Relaxed crystal structures

AuCN (P6mm), relaxed in optB86b-vdW:
{"group": "P6mm", "cell": {"a": 3.37, "c": 5.095}, "sites": [["Au", "1a", 0, 0, 0], ["C", "1a", 0, 0, 0.3805], ["N", "1a", 0, 0, 0.609]]}

AuGeP (R3m), relaxed in optB86b-vdW:
{"group": "R3m", "cell": {"a": 3.595, "c": 17.607}, "sites": [["Au", "3a", 0, 0, 0], ["Ge", "3a", 0, 0, 0.138], ["P", "3a", 0, 0, 0.8671]]}

AuSiP (P63mc), relaxed in optB86b-vdW:
{"group": "P6_3mc", "cell": {"a": 3.49, "c": 11.552}, "sites": [["Au", "2b", "1/3", "2/3", 0.25], ["Si", "2b", "1/3", "2/3", 0.453], ["P", "2b", "1/3", "2/3", 0.0439]]}

AuGeAs (R3m), relaxed in optB86b-vdW:
{"group": "R3m", "cell": {"a": 3.745, "c": 18.053}, "sites": [["Au", "3a", 0, 0, 0], ["Ge", "3a", 0, 0, 0.1338], ["As", "3a", 0, 0, 0.8641]]}

AuGeAs (C2), relaxed in optB86b-vdW:
{"group": "C2", "cell": {"a": 7.423, "b": 6.314, "c": 6.38, "beta": 119.04}, "sites": [["Au", "4c", 0.2509, 0.25, 0.752], ["Ge", "4c", 0.1889, 0.1177, 0.0796], ["As", "4c", 0.3109, 0.3765, 0.4127]]}

AuGeAs (Cc), relaxed in optB86b-vdW:
{"group": "Cc", "cell": {"a": 7.4, "b": 6.33, "c": 6.356, "beta": 118.87}, "sites": [["Au", "4a", 0.25, 0.2484, 0], ["Ge", "4a", 0.187, 0.1171, 0.3297], ["As", "4a", 0.3067, 0.3776, 0.6602]]}

AuSiAs (Cc), relaxed in optB86b-vdW:
{"group": "Cc", "cell": {"a": 7.285, "b": 6.228, "c": 6.23, "beta": 119.28}, "sites": [["Au", "4a", 0.25, 0.2381, 0], ["Si", "4a", 0.184, 0.1187, 0.3253], ["As", "4a", 0.3084, 0.3749, 0.6539]]}

AuGeP (Cc), relaxed in optB86b-vdW:
{"group": "Cc", "cell": {"a": 7.24, "b": 6.165, "c": 6.18, "beta": 119.48}, "sites": [["Au", "4a", 0.25, 0.2592, 0], ["Ge", "4a", 0.1834, 0.1208, 0.336], ["P", "4a", 0.3087, 0.3754, 0.6649]]}

AuSiP (Cc), relaxed in r2SCAN+D4:
{"group": "Cc", "cell": {"a": 7.136, "b": 6.011, "c": 6.024, "beta": 119.83}, "sites": [["Au", "4a", 0.25, 0.2489, 0], ["Si", "4a", 0.1788, 0.1239, 0.3311], ["P", "4a", 0.313, 0.3703, 0.6593]]}

AuSiSb (Cc), relaxed in r2SCAN+D4:
{"group": "Cc", "cell": {"a": 7.578, "b": 6.463, "c": 6.493, "beta": 117.21}, "sites": [["Au", "4a", 0.25, 0.2261, 0], ["Si", "4a", 0.194, 0.11, 0.319], ["Sb", "4a", 0.31, 0.3784, 0.6516]]}

AuSnP (Cc), relaxed in optB86b-vdW:
{"group": "Cc", "cell": {"a": 7.437, "b": 6.474, "c": 6.489, "beta": 117.78}, "sites": [["Au", "4a", 0.25, 0.2744, 0], ["Sn", "4a", 0.1872, 0.1156, 0.3419], ["P", "4a", 0.2967, 0.3834, 0.6701]]}

AuSnP (Cc), relaxed in r2SCAN:
{"group": "Cc", "cell": {"a": 7.592, "b": 6.422, "c": 6.449, "beta": 117.45}, "sites": [["Au", "4a", 0.25, 0.2735, 0], ["Sn", "4a", 0.1808, 0.1175, 0.3388], ["P", "4a", 0.3009, 0.3822, 0.6721]]}

AuSiP (P-6m2), relaxed in optB86b-vdW:
{"group": "P-6m2", "cell": {"a": 3.489, "c": 11.557}, "sites": [["Au", "1a", 0, 0, 0], ["Au", "1d", "1/3", "2/3", 0.5], ["Si", "2g", 0, 0, 0.2057], ["P", "2h", "1/3", "2/3", 0.2976]]}

AuSnAs (Cc), relaxed in optB86b-vdW:
{"group": "Cc", "cell": {"a": 7.549, "b": 6.639, "c": 6.669, "beta": 117.43}, "sites": [["Au", "4a", 0.25, 0.2634, 0], ["Sn", "4a", 0.1914, 0.1128, 0.3367], ["As", "4a", 0.294, 0.3851, 0.6652]]}
